Relaxed structures: amorphous Co60Al20Ta11Cr9

A learned potential made each cell by melting and quenching, and DFT then relaxed it at 0 K.

A cell of the glass, with its volume free (Al20Co59Cr9Ta11), relaxed in r2SCAN:
99
Lattice="10.7382 0 0 0 10.7382 0 0 0 10.7382" pbc="T T T"
Co 10.406 1.837 0.015
Co 3.605 7.381 0.04
Co 6.552 3.526 0.077
Al 0.533 7.798 0.268
Cr 1.721 5.455 0.388
Co 8.776 7.505 0.439
Al 2.11 2.054 0.644
Co 9.098 10.049 0.657
Al 2.624 9.481 0.778
Co 4.205 0.553 1.136
Ta 9.273 4.049 1.119
Cr 6.312 7.46 1.073
Co 8.293 1.525 1.279
Co 3.791 3.797 1.432
Co 6.786 10.068 1.827
Al 5.841 2.071 1.856
Cr 0.163 0.904 2.033
Co 4.555 8.824 2.039
Co 0.758 3.472 2.094
Al 5.912 4.933 2.096
Co 10.535 6.258 2.069
Co 2.132 7.552 2.121
Co 4.106 6.451 2.223
Co 0.391 9.174 2.423
Co 7.989 6.019 2.493
Co 2.421 0.226 2.637
Ta 8.602 8.319 2.726
Co 7.588 3.432 2.765
Al 2.152 5.203 2.821
Al 3.189 2.445 3.218
Co 9.144 10.69 3.196
Al 5.009 0.01 3.491
Co 9.538 2.318 3.462
Co 7.243 1.078 3.634
Al 9.638 4.769 3.91
Ta 5.74 7.421 3.872
Al 3.049 8.94 3.895
Co 5.513 2.813 4.078
Co 0.976 2.237 4.185
Ta 0.537 7.193 4.245
Cr 4.461 4.917 4.414
Co 6.891 5.035 4.413
Co 2.953 6.68 4.579
Al 0.876 10.529 4.562
Co 3.096 0.523 4.917
Co 9.816 9.119 4.851
Al 7.221 9.694 4.946
Co 7.769 2.849 4.996
Al 1.581 4.416 5.184
Ta 8.397 7.103 5.328
Co 3.433 2.747 5.623
Co 4.773 9.578 5.725
Ta 9.273 0.735 5.789
Co 10.134 3.229 5.866
Ta 5.596 1.177 6.029
Co 2.18 9.011 6.131
Co 10.391 5.654 6.247
Cr 8.167 4.779 6.317
Co 1.351 1.746 6.365
Co 5.831 3.674 6.399
Co 1.853 6.536 6.612
Co 6.118 5.992 6.708
Al 4.086 7.513 6.688
Cr 3.649 4.91 6.754
Al 0.017 8.054 6.903
Co 6.48 8.269 6.898
Co 8.716 9.155 7.075
Co 2.991 0.208 7.202
Al 7.98 2.451 7.35
Co 0.426 10.437 7.342
Co 7.167 0.083 7.524
Co 1.33 3.922 7.54
Co 3.78 2.443 7.848
Co 10.348 2.182 7.98
Co 9.642 4.383 8.237
Ta 8.465 6.74 8.214
Al 5.027 9.893 8.162
Co 6.01 2.26 8.505
Co 5.023 4.469 8.646
Co 7.256 4.487 8.609
Al 0.75 6.174 8.653
Cr 2.19 8.659 8.706
Cr 1.651 1.591 8.847
Co 3.164 6.241 8.814
Ta 9.182 0.306 8.911
Al 5.578 6.968 9.04
Co 10.057 8.645 9.176
Co 2.782 3.986 9.418
Co 3.408 0.199 9.626
Ta 7.4 8.925 9.615
Co 8.508 2.795 9.695
Co 0.463 3.728 9.845
Co 9.883 5.778 10.211
Ta 6.573 0.692 10.304
Al 4.425 2.444 10.258
Cr 0.731 10.443 10.265
Co 4.956 9.244 10.504
Co 7.414 5.696 10.599
Co 4.656 5.362 10.732

A cell of the glass, with its volume free (Al20Co61Cr9Ta11), relaxed in r2SCAN:
101
Lattice="10.7973 0 0 0 10.7973 0 0 0 10.7973" pbc="T T T"
Co 0.789 8.258 0.046
Al 10.738 3.274 0.196
Co 6.026 4.455 0.209
Al 5.499 8.913 0.236
Al 0.102 5.869 0.351
Cr 2.861 5.415 0.478
Co 9.816 10.159 0.516
Co 0.923 1.023 0.948
Co 2.272 3.113 0.888
Co 3.383 7.681 0.929
Co 7.708 8.588 0.984
Co 8.458 5.945 1.076
Co 5.416 0.361 1.384
Co 9.401 1.518 1.363
Ta 5.35 6.426 1.586
Ta 4.657 3.037 1.657
Co 1.349 9.663 1.705
Co 7.121 2.027 1.835
Al 9.951 8.356 2.001
Co 9.398 3.979 2.072
Co 1.414 7.027 2.086
Co 2.953 1.278 2.236
Co 1.011 4.574 2.281
Cr 3.533 9.769 2.278
Al 7.003 4.47 2.441
Ta 7.815 10.46 2.638
Co 5.622 8.811 2.714
Co 0.47 2.252 2.797
Co 3.276 5.197 2.815
Co 10.093 6.151 3.038
Ta 7.711 7.323 3.148
Co 10.41 10.713 3.085
Co 3.393 7.518 3.3
Co 8.99 2.142 3.631
Al 4.906 0.887 3.849
Co 1.867 0.13 3.89
Co 5.037 4.12 3.906
Co 6.777 2.685 4.054
Ta 2.563 3.023 4.06
Ta 0.956 8.443 4.179
Cr 10.527 4.093 4.331
Co 1.474 5.891 4.338
Co 8.263 4.964 4.384
Ta 5.403 6.483 4.483
Co 9.189 8.672 4.563
Co 3.916 9.473 4.668
Co 8.891 0.218 4.908
Al 6.495 9.324 4.854
Al 0.276 1.664 5.398
Co 3.309 4.978 5.423
Co 9.99 6.426 5.402
Co 4.669 2.638 5.678
Co 7.563 6.996 5.694
Al 3.216 7.434 5.677
Cr 2.872 1.068 5.823
Co 8.791 3.017 5.827
Cr 6.917 1.262 5.924
Al 6.602 4.312 6.11
Co 2.039 9.637 6.198
Co 10.497 9.849 6.221
Co 0.716 4.701 6.419
Co 4.887 10.739 6.419
Co 1.028 7.296 6.506
Co 7.926 9.608 6.693
Co 8.835 5.036 7.012
Co 5.096 6.332 6.953
Co 9.167 1.024 7.102
Cr 2.315 2.958 7.16
Co 9.418 7.899 7.205
Co 4.522 4.201 7.388
Al 5.664 8.68 7.356
Co 0.693 0.627 7.631
Al 2.642 5.732 7.645
Co 3.33 8.411 7.806
Al 5.094 1.889 7.971
Al 7.362 6.731 8.041
Co 7.77 2.672 8.114
Ta 10.33 3.151 8.09
Al 2.958 0.121 8.166
Co 7.055 0.364 8.186
Co 10.681 6.106 8.27
Al 0.81 8.771 8.314
Cr 9.4 10.076 8.695
Cr 6.408 4.519 8.792
Co 7.247 8.889 9.154
Co 5.055 10.446 9.243
Cr 1.577 2.101 9.435
Co 1.364 4.541 9.371
Ta 4.59 6.731 9.46
Co 1.981 6.93 9.539
Co 8.854 5.137 9.575
Co 9.871 1.344 9.743
Al 3.864 3.696 9.662
Co 0.975 10.533 9.936
Ta 9.269 7.802 9.985
Al 3.007 9.187 10.084
Co 5.852 2.066 10.236
Co 6.876 6.683 10.344
Ta 7.504 0.179 10.584
Al 8.071 3.062 10.603
Al 3.589 1.007 10.699

A cell of the glass, with its volume free (Al20Co59Cr9Ta11), relaxed in r2SCAN:
99
Lattice="10.7294 0 0 0 10.7294 0 0 0 10.7294" pbc="T T T"
Co 2.626 3.165 0.023
Al 5.163 2.56 0.058
Co 6.176 4.946 0.065
Ta 2.98 9.521 0.128
Co 2.153 5.714 0.255
Al 6.841 7.345 0.279
Co 9.223 7.595 0.397
Co 0.474 4.072 0.544
Co 8.916 5.047 0.461
Al 4.264 6.759 0.526
Al 5.445 10.659 0.579
Co 3.286 1.18 0.888
Co 0.879 1.827 0.977
Co 7.468 1.135 1.067
Co 9.349 2.749 1.3
Cr 0.141 6.278 1.281
Al 4.091 4.38 1.579
Co 9.87 0.426 1.825
Cr 2.195 7.837 1.835
Co 5.019 8.549 1.816
Al 8.288 9.335 1.827
Ta 7.041 3.681 2.154
Cr 1.431 10.562 2.219
Al 8.317 6.406 2.282
Co 5.33 1.781 2.448
Co 5.792 6.018 2.422
Co 10.609 8.472 2.361
Co 1.754 4.4 2.517
Co 3.764 10.378 2.601
Co 9.891 4.591 2.801
Ta 2.949 2.246 3.121
Co 3.573 6.42 3.141
Cr 6.249 10.421 3.115
Co 8.253 1.305 3.282
Al 0.089 2.231 3.252
Co 6.717 7.891 3.366
Al 0.982 6.406 3.731
Co 4.931 4.044 3.785
Co 1.914 8.764 3.985
Ta 10.375 10.235 4.133
Co 8.957 7.622 4.232
Ta 4.427 8.686 4.431
Co 8 9.82 4.374
Co 8.79 3.344 4.497
Co 2.264 0.316 4.593
Al 6.425 2.264 4.6
Ta 7.241 5.343 4.58
Co 4.651 0.56 4.683
Co 0.39 4.15 4.8
Al 2.843 4.735 4.844
Co 4.891 6.275 5.148
Co 0.125 7.762 5.408
Co 0.504 1.625 5.587
Co 3.534 2.293 5.617
Cr 6.947 7.817 5.674
Co 2.733 7.424 5.932
Ta 8.777 1.249 6.036
Cr 6.415 10.112 6.118
Cr 5.106 3.954 6.172
Al 1.399 9.593 6.269
Al 9.124 9.129 6.429
Co 7.494 3.666 6.475
Co 1.644 3.485 6.636
Al 1.032 5.863 6.694
Co 9.141 6.618 6.773
Al 9.79 4.123 6.935
Al 3.91 10.265 6.872
Co 6.402 5.866 7.005
Cr 5.875 1.58 7.073
Co 4.839 7.897 7.098
Co 2.138 1.032 7.178
Co 3.498 5.297 7.265
Co 0.548 7.913 7.784
Co 0.03 2.154 7.891
Co 8.023 10.617 8.038
Co 10.654 10.578 7.967
Al 3.555 2.757 8.142
Co 7.102 8.118 8.088
Co 8.237 2.444 8.208
Co 5.772 10.079 8.456
Al 6.11 3.774 8.57
Co 2.07 9.625 8.603
Ta 2.793 7.106 8.773
Al 1.495 4.295 8.904
Ta 8.076 5.666 8.936
Co 5.487 6.453 8.978
Ta 9.372 8.594 9.062
Co 4.004 0.617 9.244
Co 10.572 6.003 9.418
Al 1.57 1.152 9.534
Co 6.651 1.207 9.483
Co 9.877 3.516 9.554
Cr 3.993 4.78 9.667
Co 5.022 8.534 9.795
Ta 9.353 0.898 9.988
Co 7.387 9.648 10.235
Co 0.959 7.889 10.334
Co 7.694 3.121 10.41
Co 0.327 9.988 10.719
